Relaxed structures from a DFT study of an adlayer of atomic Br on W(110)

They can include metastable forms and reference structures, such as a clean host or a free molecule. Learned potentials proposed many of the starting structures, and made any amorphous part.

A slab (BrW64), relaxed in rev-vdW-DF2 with the first 32 atoms held:
65
Lattice="10.9878 0 0 -3.6626 10.3594 0 0 0 22.5" pbc="T T F"
W 0 0 6
W 2.747 0 6
W 5.494 0 6
W 8.241 0 6
W -0.916 2.59 6
W 1.831 2.59 6
W 4.578 2.59 6
W 7.325 2.59 6
W -1.831 5.18 6
W 0.916 5.18 6
W 3.663 5.18 6
W 6.41 5.18 6
W -2.747 7.769 6
W 0 7.769 6
W 2.747 7.769 6
W 5.494 7.769 6
W 0.916 1.295 8.243
W 3.663 1.295 8.243
W 6.41 1.295 8.243
W 9.156 1.295 8.243
W 0 3.885 8.243
W 2.747 3.885 8.243
W 5.494 3.885 8.243
W 8.241 3.885 8.243
W -0.916 6.475 8.243
W 1.831 6.475 8.243
W 4.578 6.475 8.243
W 7.325 6.475 8.243
W -1.831 9.064 8.243
W 0.916 9.064 8.243
W 3.663 9.064 8.243
W 6.41 9.064 8.243
W 0.011 0.004 10.478
W 2.749 0 10.487
W -0.917 2.59 10.49
W 1.831 2.59 10.492
W 4.579 2.588 10.487
W 7.323 2.588 10.482
W 0.915 5.18 10.49
W 3.662 5.168 10.478
W 6.404 5.181 10.49
W 9.154 5.181 10.487
W 0 7.772 10.482
W 2.753 7.767 10.498
W 5.492 7.771 10.501
W 8.238 7.774 10.49
W 1.835 10.357 10.487
W 4.582 10.354 10.498
W 9.158 1.31 12.645
W 1.817 6.468 12.645
W 0.916 1.292 12.653
W 3.665 1.293 12.652
W 6.416 1.299 12.657
W 0.005 3.881 12.66
W 2.749 3.884 12.653
W 5.497 3.892 12.655
W 8.24 3.88 12.659
W 4.591 6.444 12.683
W 7.372 6.441 12.654
W -0.912 6.476 12.659
W -1.838 9.058 12.655
W 0.914 9.056 12.657
W 3.602 9.107 12.685
W 6.442 9.062 12.682
Br 4.923 8.173 14.772

A slab (Br3W64), relaxed in rev-vdW-DF2 with the first 32 atoms held:
67
Lattice="10.9878 0 0 -3.6626 10.3594 0 0 0 22.5" pbc="T T F"
W 0 0 6
W 2.747 0 6
W 5.494 0 6
W 8.241 0 6
W -0.916 2.59 6
W 1.831 2.59 6
W 4.578 2.59 6
W 7.325 2.59 6
W -1.831 5.18 6
W 0.916 5.18 6
W 3.663 5.18 6
W 6.41 5.18 6
W -2.747 7.769 6
W 0 7.769 6
W 2.747 7.769 6
W 5.494 7.769 6
W 0.916 1.295 8.243
W 3.663 1.295 8.243
W 6.41 1.295 8.243
W 9.156 1.295 8.243
W 0 3.885 8.243
W 2.747 3.885 8.243
W 5.494 3.885 8.243
W 8.241 3.885 8.243
W -0.916 6.475 8.243
W 1.831 6.475 8.243
W 4.578 6.475 8.243
W 7.325 6.475 8.243
W -1.831 9.064 8.243
W 0.916 9.064 8.243
W 3.663 9.064 8.243
W 6.41 9.064 8.243
W 0.002 0 10.493
W 5.492 0.001 10.489
W 8.238 0.002 10.49
W -0.908 2.587 10.488
W 1.826 2.593 10.468
W 4.581 2.592 10.504
W 7.333 2.596 10.477
W -1.828 5.177 10.477
W 0.921 5.173 10.488
W 3.663 5.178 10.493
W 6.406 5.184 10.498
W -0.003 7.76 10.477
W 2.744 7.772 10.49
W 5.482 7.778 10.47
W 8.236 7.771 10.498
W -0.916 10.356 10.504
W 3.607 1.334 12.646
W 9.104 1.316 12.647
W 1.794 6.517 12.647
W 7.342 6.463 12.637
W 3.71 9.031 12.649
W 0.894 1.308 12.68
W 6.424 1.292 12.691
W 0.008 3.879 12.651
W 2.728 3.901 12.679
W 5.553 3.866 12.672
W 8.245 3.891 12.653
W -0.921 6.469 12.653
W 4.562 6.491 12.68
W -1.794 9.015 12.672
W 0.923 9.052 12.691
W 6.389 9.074 12.68
Br 4.902 0.419 14.773
Br 4.255 4.758 14.794
Br -3.067 9.941 14.794

A slab (Br3W64), relaxed in rev-vdW-DF2 with the first 32 atoms held:
67
Lattice="10.9878 0 0 -3.6626 10.3594 0 0 0 22.5" pbc="T T F"
W 0 0 6
W 2.747 0 6
W 5.494 0 6
W 8.241 0 6
W -0.916 2.59 6
W 1.831 2.59 6
W 4.578 2.59 6
W 7.325 2.59 6
W -1.831 5.18 6
W 0.916 5.18 6
W 3.663 5.18 6
W 6.41 5.18 6
W -2.747 7.769 6
W 0 7.769 6
W 2.747 7.769 6
W 5.494 7.769 6
W 0.916 1.295 8.243
W 3.663 1.295 8.243
W 6.41 1.295 8.243
W 9.156 1.295 8.243
W 0 3.885 8.243
W 2.747 3.885 8.243
W 5.494 3.885 8.243
W 8.241 3.885 8.243
W -0.916 6.475 8.243
W 1.831 6.475 8.243
W 4.578 6.475 8.243
W 7.325 6.475 8.243
W -1.831 9.064 8.243
W 0.916 9.064 8.243
W 3.663 9.064 8.243
W 6.41 9.064 8.243
W 8.255 0.001 10.478
W -0.909 2.59 10.485
W 1.839 2.596 10.488
W 4.576 2.59 10.493
W 7.321 2.594 10.49
W -1.828 5.182 10.482
W 0.919 5.166 10.477
W 3.663 5.174 10.502
W 6.421 5.185 10.478
W -2.75 7.777 10.494
W 0.004 7.769 10.496
W 2.742 7.769 10.491
W 5.479 7.769 10.48
W -0.917 10.348 10.486
W -3.659 10.358 10.5
W 1.831 10.352 10.491
W 6.452 1.28 12.637
W -0.937 6.46 12.642
W 4.629 6.462 12.634
W 7.331 6.457 12.645
W 0.883 1.31 12.66
W 3.706 1.279 12.664
W 9.119 1.324 12.65
W -0.006 3.868 12.651
W 2.69 3.936 12.686
W 5.519 3.884 12.692
W 8.239 3.878 12.658
W 1.851 6.449 12.678
W -1.777 9.015 12.684
W 0.861 9.122 12.689
W 3.699 9.063 12.685
W 6.375 9.056 12.686
Br 3.994 2.999 14.776
Br 2.178 8.178 14.767
Br -3.094 9.944 14.771

A slab (Br3W64), relaxed in rev-vdW-DF2 with the first 32 atoms held:
67
Lattice="10.9878 0 0 -3.6626 10.3594 0 0 0 22.5" pbc="T T F"
W 0 0 6
W 2.747 0 6
W 5.494 0 6
W 8.241 0 6
W -0.916 2.59 6
W 1.831 2.59 6
W 4.578 2.59 6
W 7.325 2.59 6
W -1.831 5.18 6
W 0.916 5.18 6
W 3.663 5.18 6
W 6.41 5.18 6
W -2.747 7.769 6
W 0 7.769 6
W 2.747 7.769 6
W 5.494 7.769 6
W 0.916 1.295 8.243
W 3.663 1.295 8.243
W 6.41 1.295 8.243
W 9.156 1.295 8.243
W 0 3.885 8.243
W 2.747 3.885 8.243
W 5.494 3.885 8.243
W 8.241 3.885 8.243
W -0.916 6.475 8.243
W 1.831 6.475 8.243
W 4.578 6.475 8.243
W 7.325 6.475 8.243
W -1.831 9.064 8.243
W 0.916 9.064 8.243
W 3.663 9.064 8.243
W 6.41 9.064 8.243
W 10.978 0.003 10.493
W 1.819 2.585 10.479
W 4.574 2.593 10.496
W 7.324 2.58 10.479
W 10.064 2.605 10.479
W 0.915 5.179 10.495
W 3.666 5.18 10.492
W 6.412 5.181 10.497
W 9.153 5.181 10.492
W -2.745 7.769 10.495
W 0.011 7.773 10.477
W 2.745 7.761 10.477
W 5.494 7.783 10.486
W -0.916 10.358 10.485
W 1.837 10.354 10.487
W 4.581 10.358 10.498
W 0.929 1.3 12.646
W 0.05 3.861 12.648
W 1.781 6.503 12.648
W -1.832 9.093 12.648
W 3.662 1.275 12.65
W 6.358 1.318 12.65
W 9.142 1.336 12.679
W 5.534 3.841 12.668
W 2.719 3.89 12.69
W 8.25 3.856 12.684
W -0.893 6.478 12.683
W 4.562 6.472 12.667
W 7.273 6.523 12.665
W 6.474 9.035 12.682
W 0.921 9.071 12.656
W 3.632 9.053 12.677
Br 4.231 4.771 14.782
Br 8.577 5.58 14.765
Br 5.142 9.974 14.764

A slab (Br3W64), relaxed in rev-vdW-DF2 with the first 32 atoms held:
67
Lattice="10.9878 0 0 -3.6626 10.3594 0 0 0 22.5" pbc="T T F"
W 0 0 6
W 2.747 0 6
W 5.494 0 6
W 8.241 0 6
W -0.916 2.59 6
W 1.831 2.59 6
W 4.578 2.59 6
W 7.325 2.59 6
W -1.831 5.18 6
W 0.916 5.18 6
W 3.663 5.18 6
W 6.41 5.18 6
W -2.747 7.769 6
W 0 7.769 6
W 2.747 7.769 6
W 5.494 7.769 6
W 0.916 1.295 8.243
W 3.663 1.295 8.243
W 6.41 1.295 8.243
W 9.156 1.295 8.243
W 0 3.885 8.243
W 2.747 3.885 8.243
W 5.494 3.885 8.243
W 8.241 3.885 8.243
W -0.916 6.475 8.243
W 1.831 6.475 8.243
W 4.578 6.475 8.243
W 7.325 6.475 8.243
W -1.831 9.064 8.243
W 0.916 9.064 8.243
W 3.663 9.064 8.243
W 6.41 9.064 8.243
W 0.003 0.004 10.497
W 2.747 0.012 10.474
W 8.241 -0.001 10.469
W -0.913 2.588 10.492
W 1.823 2.593 10.496
W 4.574 2.588 10.477
W 7.327 2.586 10.491
W 0.911 5.183 10.469
W 3.654 5.182 10.491
W 6.397 5.177 10.478
W 9.154 5.182 10.496
W -2.743 7.771 10.488
W -0.001 7.772 10.502
W 2.743 7.769 10.493
W 5.495 7.769 10.492
W 1.836 10.356 10.494
W 3.665 1.305 12.646
W 6.411 1.32 12.645
W 2.762 3.903 12.641
W 8.197 3.895 12.641
W 6.353 9.072 12.634
W 0.972 1.242 12.687
W 9.125 1.306 12.677
W -0.031 3.906 12.674
W 5.488 3.885 12.658
W -0.871 6.413 12.665
W 1.852 6.458 12.676
W 4.624 6.458 12.655
W 7.306 6.482 12.692
W -1.85 9.086 12.686
W 0.87 9.12 12.665
W 3.681 9.055 12.678
Br -0.321 2.178 14.784
Br -2.152 7.363 14.774
Br 2.147 8.19 14.786

A slab (Br4W64), relaxed in rev-vdW-DF2 with the first 32 atoms held:
68
Lattice="10.9878 0 0 -3.6626 10.3594 0 0 0 22.5" pbc="T T F"
W 0 0 6
W 2.747 0 6
W 5.494 0 6
W 8.241 0 6
W -0.916 2.59 6
W 1.831 2.59 6
W 4.578 2.59 6
W 7.325 2.59 6
W -1.831 5.18 6
W 0.916 5.18 6
W 3.663 5.18 6
W 6.41 5.18 6
W -2.747 7.769 6
W 0 7.769 6
W 2.747 7.769 6
W 5.494 7.769 6
W 0.916 1.295 8.243
W 3.663 1.295 8.243
W 6.41 1.295 8.243
W 9.156 1.295 8.243
W 0 3.885 8.243
W 2.747 3.885 8.243
W 5.494 3.885 8.243
W 8.241 3.885 8.243
W -0.916 6.475 8.243
W 1.831 6.475 8.243
W 4.578 6.475 8.243
W 7.325 6.475 8.243
W -1.831 9.064 8.243
W 0.916 9.064 8.243
W 3.663 9.064 8.243
W 6.41 9.064 8.243
W 0.002 0.001 10.486
W 5.491 0.001 10.488
W 8.24 0.001 10.492
W -0.913 2.593 10.497
W 1.823 2.595 10.468
W 4.579 2.592 10.501
W 7.321 2.591 10.472
W -1.826 5.176 10.485
W 0.914 5.175 10.497
W 3.662 5.176 10.486
W 6.408 5.179 10.496
W -2.748 7.77 10.496
W -0.003 7.772 10.472
W 2.745 7.769 10.492
W 5.483 7.777 10.472
W -0.917 10.357 10.501
W 3.611 1.33 12.647
W 9.103 1.297 12.634
W 1.81 6.523 12.634
W 7.298 6.493 12.626
W 0.888 1.303 12.677
W 6.42 1.28 12.679
W 0.069 3.835 12.689
W 2.728 3.906 12.678
W 5.558 3.87 12.672
W 8.214 3.904 12.676
W -0.944 6.492 12.676
W 4.558 6.483 12.684
W -1.797 9.007 12.672
W 3.701 9.036 12.653
W 0.932 9.058 12.679
W 6.394 9.079 12.684
Br 4.885 0.428 14.795
Br 4.254 4.741 14.8
Br -1.231 4.753 14.787
Br -3.055 9.946 14.801

A slab (Br4W64), relaxed in rev-vdW-DF2 with the first 32 atoms held:
68
Lattice="10.9878 0 0 -3.6626 10.3594 0 0 0 22.5" pbc="T T F"
W 0 0 6
W 2.747 0 6
W 5.494 0 6
W 8.241 0 6
W -0.916 2.59 6
W 1.831 2.59 6
W 4.578 2.59 6
W 7.325 2.59 6
W -1.831 5.18 6
W 0.916 5.18 6
W 3.663 5.18 6
W 6.41 5.18 6
W -2.747 7.769 6
W 0 7.769 6
W 2.747 7.769 6
W 5.494 7.769 6
W 0.916 1.295 8.243
W 3.663 1.295 8.243
W 6.41 1.295 8.243
W 9.156 1.295 8.243
W 0 3.885 8.243
W 2.747 3.885 8.243
W 5.494 3.885 8.243
W 8.241 3.885 8.243
W -0.916 6.475 8.243
W 1.831 6.475 8.243
W 4.578 6.475 8.243
W 7.325 6.475 8.243
W -1.831 9.064 8.243
W 0.916 9.064 8.243
W 3.663 9.064 8.243
W 6.41 9.064 8.243
W 0.004 0 10.492
W 8.256 0 10.48
W -0.915 2.596 10.493
W 1.834 2.6 10.487
W 4.573 2.59 10.492
W 7.311 2.589 10.479
W -1.827 5.18 10.492
W 0.912 5.169 10.487
W 3.662 5.173 10.492
W 6.424 5.179 10.479
W -2.747 7.777 10.493
W 0.003 7.78 10.488
W 2.743 7.77 10.492
W 5.479 7.769 10.478
W -0.919 10.349 10.488
W 1.831 10.352 10.493
W 6.45 1.284 12.635
W 9.116 1.308 12.636
W 4.62 6.463 12.636
W 7.283 6.488 12.636
W 0.873 1.308 12.659
W 3.706 1.281 12.66
W 0.052 3.826 12.687
W 2.695 3.944 12.686
W 5.527 3.889 12.689
W 8.209 3.879 12.69
W -0.957 6.488 12.66
W 1.874 6.461 12.66
W -1.78 9.006 12.687
W 0.864 9.124 12.686
W 3.695 9.069 12.689
W 6.379 9.058 12.69
Br 4.002 3.003 14.772
Br -1.257 4.768 14.771
Br 2.172 8.182 14.771
Br -3.089 9.947 14.772

A slab (Br4W64), relaxed in rev-vdW-DF2 with the first 32 atoms held:
68
Lattice="10.9878 0 0 -3.6626 10.3594 0 0 0 22.5" pbc="T T F"
W 0 0 6
W 2.747 0 6
W 5.494 0 6
W 8.241 0 6
W -0.916 2.59 6
W 1.831 2.59 6
W 4.578 2.59 6
W 7.325 2.59 6
W -1.831 5.18 6
W 0.916 5.18 6
W 3.663 5.18 6
W 6.41 5.18 6
W -2.747 7.769 6
W 0 7.769 6
W 2.747 7.769 6
W 5.494 7.769 6
W 0.916 1.295 8.243
W 3.663 1.295 8.243
W 6.41 1.295 8.243
W 9.156 1.295 8.243
W 0 3.885 8.243
W 2.747 3.885 8.243
W 5.494 3.885 8.243
W 8.241 3.885 8.243
W -0.916 6.475 8.243
W 1.831 6.475 8.243
W 4.578 6.475 8.243
W 7.325 6.475 8.243
W -1.831 9.064 8.243
W 0.916 9.064 8.243
W 3.663 9.064 8.243
W 6.41 9.064 8.243
W 2.748 0.003 10.494
W 5.496 0.009 10.478
W 10.972 0 10.486
W -0.911 2.599 10.477
W 1.834 2.589 10.491
W 4.572 2.582 10.487
W 7.326 2.589 10.487
W 0.915 5.187 10.492
W 3.664 5.19 10.486
W 6.407 5.183 10.493
W 9.14 5.182 10.478
W -2.737 7.774 10.48
W 0.003 7.769 10.491
W 2.733 7.766 10.486
W 5.493 7.767 10.498
W 4.578 10.356 10.49
W 6.372 1.345 12.649
W 8.272 3.846 12.649
W -0.046 3.897 12.637
W -1.874 9.087 12.635
W 3.71 1.248 12.691
W 0.91 1.309 12.671
W 9.153 1.324 12.686
W 2.7 3.901 12.666
W 5.518 3.875 12.666
W 1.877 6.416 12.684
W -0.957 6.477 12.682
W 4.518 6.509 12.666
W 7.351 6.482 12.689
W 6.457 9.04 12.666
W 0.908 9.094 12.676
W 3.659 9.082 12.663
Br 2.41 2.191 14.789
Br 5.836 5.592 14.77
Br 0.557 7.368 14.765
Br 5.139 9.969 14.779

A slab (Br4W64), relaxed in rev-vdW-DF2 with the first 32 atoms held:
68
Lattice="10.9878 0 0 -3.6626 10.3594 0 0 0 22.5" pbc="T T F"
W 0 0 6
W 2.747 0 6
W 5.494 0 6
W 8.241 0 6
W -0.916 2.59 6
W 1.831 2.59 6
W 4.578 2.59 6
W 7.325 2.59 6
W -1.831 5.18 6
W 0.916 5.18 6
W 3.663 5.18 6
W 6.41 5.18 6
W -2.747 7.769 6
W 0 7.769 6
W 2.747 7.769 6
W 5.494 7.769 6
W 0.916 1.295 8.243
W 3.663 1.295 8.243
W 6.41 1.295 8.243
W 9.156 1.295 8.243
W 0 3.885 8.243
W 2.747 3.885 8.243
W 5.494 3.885 8.243
W 8.241 3.885 8.243
W -0.916 6.475 8.243
W 1.831 6.475 8.243
W 4.578 6.475 8.243
W 7.325 6.475 8.243
W -1.831 9.064 8.243
W 0.916 9.064 8.243
W 3.663 9.064 8.243
W 6.41 9.064 8.243
W -0.002 0.004 10.486
W 2.747 0.001 10.495
W 5.492 0.005 10.485
W 8.241 0.001 10.495
W -0.916 2.59 10.501
W 1.831 2.589 10.469
W 4.578 2.59 10.502
W 7.326 2.59 10.468
W -1.829 5.175 10.486
W 0.916 5.178 10.495
W 3.665 5.174 10.485
W 6.41 5.178 10.495
W -2.747 7.769 10.491
W 0 7.769 10.472
W 2.747 7.769 10.491
W 5.494 7.769 10.472
W 1.817 6.517 12.638
W 7.309 6.52 12.638
W -1.816 9.02 12.638
W 3.678 9.02 12.638
W 0.939 1.271 12.675
W 3.588 1.312 12.665
W 6.432 1.271 12.675
W 9.082 1.314 12.665
W 0.075 3.866 12.665
W 2.724 3.909 12.675
W 5.569 3.866 12.664
W 8.219 3.906 12.675
W -0.931 6.484 12.681
W 4.563 6.484 12.681
W 0.931 9.054 12.681
W 6.426 9.054 12.681
Br 4.899 0.443 14.792
Br 10.391 0.441 14.79
Br -1.236 4.737 14.791
Br 4.26 4.734 14.791

A slab (Br6W64), relaxed in rev-vdW-DF2 with the first 32 atoms held:
70
Lattice="10.9878 0 0 -3.6626 10.3594 0 0 0 22.5" pbc="T T F"
W 0 0 6
W 2.747 0 6
W 5.494 0 6
W 8.241 0 6
W -0.916 2.59 6
W 1.831 2.59 6
W 4.578 2.59 6
W 7.325 2.59 6
W -1.831 5.18 6
W 0.916 5.18 6
W 3.663 5.18 6
W 6.41 5.18 6
W -2.747 7.769 6
W 0 7.769 6
W 2.747 7.769 6
W 5.494 7.769 6
W 0.916 1.295 8.243
W 3.663 1.295 8.243
W 6.41 1.295 8.243
W 9.156 1.295 8.243
W 0 3.885 8.243
W 2.747 3.885 8.243
W 5.494 3.885 8.243
W 8.241 3.885 8.243
W -0.916 6.475 8.243
W 1.831 6.475 8.243
W 4.578 6.475 8.243
W 7.325 6.475 8.243
W -1.831 9.064 8.243
W 0.916 9.064 8.243
W 3.663 9.064 8.243
W 6.41 9.064 8.243
W -0.003 0.006 10.503
W 8.256 0.003 10.479
W 1.83 2.595 10.478
W 4.576 2.585 10.481
W 7.326 2.595 10.482
W 10.072 2.584 10.478
W -1.83 5.192 10.487
W 0.918 5.173 10.503
W 3.646 5.177 10.479
W 6.421 5.189 10.475
W 0.005 7.763 10.508
W 2.749 7.763 10.494
W 5.49 7.775 10.493
W 8.234 7.776 10.508
W -0.918 10.347 10.487
W 1.819 10.35 10.475
W 6.438 1.29 12.633
W 5.463 3.89 12.635
W 4.589 6.458 12.647
W 3.649 9.079 12.646
W 0.883 1.337 12.655
W 3.72 1.296 12.655
W 9.165 1.272 12.676
W 0.029 3.842 12.656
W 2.735 3.907 12.675
W 8.183 3.884 12.657
W 7.376 6.405 12.689
W -0.986 6.516 12.682
W 1.894 6.453 12.74
W -1.762 9.024 12.683
W 0.864 9.134 12.689
W 6.344 9.085 12.739
Br 7.912 2.185 14.805
Br 3.984 2.99 14.804
Br 0.178 5.464 14.792
Br 6.019 7.209 14.801
Br 2.222 8.333 14.802
Br -2.919 10.078 14.793

A slab (Br6W64), relaxed in rev-vdW-DF2 with the first 32 atoms held:
70
Lattice="10.9878 0 0 -3.6626 10.3594 0 0 0 22.5" pbc="T T F"
W 0 0 6
W 2.747 0 6
W 5.494 0 6
W 8.241 0 6
W -0.916 2.59 6
W 1.831 2.59 6
W 4.578 2.59 6
W 7.325 2.59 6
W -1.831 5.18 6
W 0.916 5.18 6
W 3.663 5.18 6
W 6.41 5.18 6
W -2.747 7.769 6
W 0 7.769 6
W 2.747 7.769 6
W 5.494 7.769 6
W 0.916 1.295 8.243
W 3.663 1.295 8.243
W 6.41 1.295 8.243
W 9.156 1.295 8.243
W 0 3.885 8.243
W 2.747 3.885 8.243
W 5.494 3.885 8.243
W 8.241 3.885 8.243
W -0.916 6.475 8.243
W 1.831 6.475 8.243
W 4.578 6.475 8.243
W 7.325 6.475 8.243
W -1.831 9.064 8.243
W 0.916 9.064 8.243
W 3.663 9.064 8.243
W 6.41 9.064 8.243
W 2.742 0.005 10.497
W 5.492 0 10.483
W 8.24 0.009 10.484
W -0.912 2.589 10.502
W 1.835 2.59 10.492
W 4.581 2.593 10.487
W 7.333 2.586 10.501
W -1.829 5.183 10.484
W 0.908 5.18 10.483
W 3.664 5.188 10.481
W 6.412 5.178 10.496
W 0.005 7.759 10.461
W 2.739 7.771 10.495
W 5.484 7.766 10.481
W 8.238 7.765 10.493
W 7.322 10.357 10.484
W 9.172 1.276 12.646
W -0.021 3.903 12.647
W 5.439 3.899 12.634
W -1.778 9.035 12.617
W 3.692 9.05 12.65
W 0.91 1.292 12.737
W 3.67 1.323 12.665
W 6.399 1.275 12.712
W 2.771 3.864 12.67
W 8.249 3.892 12.723
W 4.619 6.436 12.691
W -0.88 6.452 12.68
W 1.792 6.521 12.663
W 7.259 6.492 12.661
W 0.9 9.094 12.67
W 6.398 9.079 12.675
Br 8.01 2.115 14.831
Br 1.246 3.143 14.822
Br 8.579 5.853 14.845
Br 3.303 7.351 14.796
Br -3.045 9.782 14.804
Br 4.67 0.315 14.889

A slab (Br6W64), relaxed in rev-vdW-DF2 with the first 32 atoms held:
70
Lattice="10.9878 0 0 -3.6626 10.3594 0 0 0 22.5" pbc="T T F"
W 0 0 6
W 2.747 0 6
W 5.494 0 6
W 8.241 0 6
W -0.916 2.59 6
W 1.831 2.59 6
W 4.578 2.59 6
W 7.325 2.59 6
W -1.831 5.18 6
W 0.916 5.18 6
W 3.663 5.18 6
W 6.41 5.18 6
W -2.747 7.769 6
W 0 7.769 6
W 2.747 7.769 6
W 5.494 7.769 6
W 0.916 1.295 8.243
W 3.663 1.295 8.243
W 6.41 1.295 8.243
W 9.156 1.295 8.243
W 0 3.885 8.243
W 2.747 3.885 8.243
W 5.494 3.885 8.243
W 8.241 3.885 8.243
W -0.916 6.475 8.243
W 1.831 6.475 8.243
W 4.578 6.475 8.243
W 7.325 6.475 8.243
W -1.831 9.064 8.243
W 0.916 9.064 8.243
W 3.663 9.064 8.243
W 6.41 9.064 8.243
W 8.235 0 10.494
W -0.918 2.606 10.479
W 1.836 2.593 10.482
W 4.583 2.604 10.476
W 7.332 2.589 10.494
W -1.824 5.18 10.503
W 0.91 5.178 10.478
W 3.674 5.186 10.487
W 6.418 5.176 10.509
W 0.006 7.771 10.478
W 2.74 7.769 10.503
W 5.486 7.773 10.509
W 8.23 7.764 10.487
W 1.834 10.343 10.479
W 7.321 10.345 10.476
W -0.92 10.356 10.482
W 0.902 1.321 12.636
W 3.677 1.268 12.635
W 6.391 1.299 12.648
W 9.176 1.29 12.648
W 2.766 3.83 12.657
W 8.281 3.831 12.74
W -0.025 3.887 12.676
W 5.411 3.909 12.69
W 4.641 6.422 12.684
W -0.865 6.46 12.656
W 1.781 6.488 12.657
W 7.263 6.527 12.684
W 6.494 9.04 12.69
W -1.85 9.119 12.657
W 0.942 9.062 12.676
W 3.623 9.118 12.74
Br 6.62 2.897 14.802
Br 1.256 3.014 14.805
Br 8.645 5.779 14.793
Br 3.259 7.17 14.793
Br -0.339 9.934 14.805
Br 5.285 10.052 14.802

A slab (Br6W64), relaxed in rev-vdW-DF2 with the first 32 atoms held:
70
Lattice="10.9878 0 0 -3.6626 10.3594 0 0 0 22.5" pbc="T T F"
W 0 0 6
W 2.747 0 6
W 5.494 0 6
W 8.241 0 6
W -0.916 2.59 6
W 1.831 2.59 6
W 4.578 2.59 6
W 7.325 2.59 6
W -1.831 5.18 6
W 0.916 5.18 6
W 3.663 5.18 6
W 6.41 5.18 6
W -2.747 7.769 6
W 0 7.769 6
W 2.747 7.769 6
W 5.494 7.769 6
W 0.916 1.295 8.243
W 3.663 1.295 8.243
W 6.41 1.295 8.243
W 9.156 1.295 8.243
W 0 3.885 8.243
W 2.747 3.885 8.243
W 5.494 3.885 8.243
W 8.241 3.885 8.243
W -0.916 6.475 8.243
W 1.831 6.475 8.243
W 4.578 6.475 8.243
W 7.325 6.475 8.243
W -1.831 9.064 8.243
W 0.916 9.064 8.243
W 3.663 9.064 8.243
W 6.41 9.064 8.243
W 0.001 0.003 10.485
W 2.752 0.004 10.493
W 5.489 0.004 10.457
W -0.915 2.594 10.495
W 1.823 2.595 10.467
W 4.577 2.584 10.493
W 7.323 2.588 10.484
W 0.912 5.178 10.495
W 3.66 5.177 10.485
W 6.407 5.178 10.496
W 9.149 5.185 10.499
W -2.747 7.772 10.496
W 0.001 7.772 10.484
W 2.751 7.764 10.497
W 5.49 7.772 10.495
W 4.585 10.357 10.498
W 3.687 1.277 12.619
W 0.045 3.853 12.635
W 5.506 3.872 12.65
W 7.297 6.495 12.633
W 3.603 9.107 12.609
W 0.892 1.306 12.685
W 6.391 1.323 12.679
W 9.188 1.304 12.654
W 2.728 3.902 12.685
W 8.23 3.88 12.722
W 1.833 6.441 12.653
W -0.915 6.486 12.722
W 4.567 6.459 12.727
W -1.815 9.057 12.65
W 0.883 9.072 12.679
W 6.421 9.08 12.728
Br 8.453 5.675 14.827
Br 4.758 8.288 14.802
Br 7.911 1.919 14.872
Br 4.268 4.533 14.871
Br 0.824 7.438 14.87
Br -2.856 10.002 14.87

A slab (Br8W64), relaxed in rev-vdW-DF2 with the first 32 atoms held:
72
Lattice="10.9878 0 0 -3.6626 10.3594 0 0 0 22.5" pbc="T T F"
W 0 0 6
W 2.747 0 6
W 5.494 0 6
W 8.241 0 6
W -0.916 2.59 6
W 1.831 2.59 6
W 4.578 2.59 6
W 7.325 2.59 6
W -1.831 5.18 6
W 0.916 5.18 6
W 3.663 5.18 6
W 6.41 5.18 6
W -2.747 7.769 6
W 0 7.769 6
W 2.747 7.769 6
W 5.494 7.769 6
W 0.916 1.295 8.243
W 3.663 1.295 8.243
W 6.41 1.295 8.243
W 9.156 1.295 8.243
W 0 3.885 8.243
W 2.747 3.885 8.243
W 5.494 3.885 8.243
W 8.241 3.885 8.243
W -0.916 6.475 8.243
W 1.831 6.475 8.243
W 4.578 6.475 8.243
W 7.325 6.475 8.243
W -1.831 9.064 8.243
W 0.916 9.064 8.243
W 3.663 9.064 8.243
W 6.41 9.064 8.243
W 2.748 -0.001 10.492
W 5.491 0.003 10.486
W 8.241 0 10.492
W -0.915 2.59 10.491
W 1.828 2.592 10.486
W 4.579 2.59 10.492
W 7.33 2.587 10.486
W 0.917 5.18 10.492
W 3.667 5.177 10.486
W 6.41 5.18 10.492
W 9.153 5.182 10.486
W -2.746 7.769 10.492
W 0.004 7.766 10.485
W 2.748 7.769 10.492
W 5.491 7.772 10.486
W -3.658 10.357 10.486
W 3.638 1.313 12.616
W 9.183 1.277 12.616
W -0.025 3.903 12.616
W 5.521 3.866 12.617
W 1.858 6.456 12.616
W 7.3 6.493 12.616
W -1.804 9.046 12.616
W 3.638 9.083 12.616
W 0.917 1.295 12.735
W 6.411 1.295 12.737
W 2.748 3.884 12.737
W 8.242 3.884 12.735
W -0.914 6.474 12.736
W 4.579 6.475 12.736
W 0.917 9.064 12.736
W 6.41 9.064 12.735
Br 4.7 0.561 14.871
Br 8.121 2.026 14.871
Br 1.037 3.153 14.87
Br 4.457 4.618 14.87
Br 8.362 5.742 14.87
Br 0.795 7.207 14.87
Br 4.699 8.332 14.87
Br -2.868 9.797 14.87
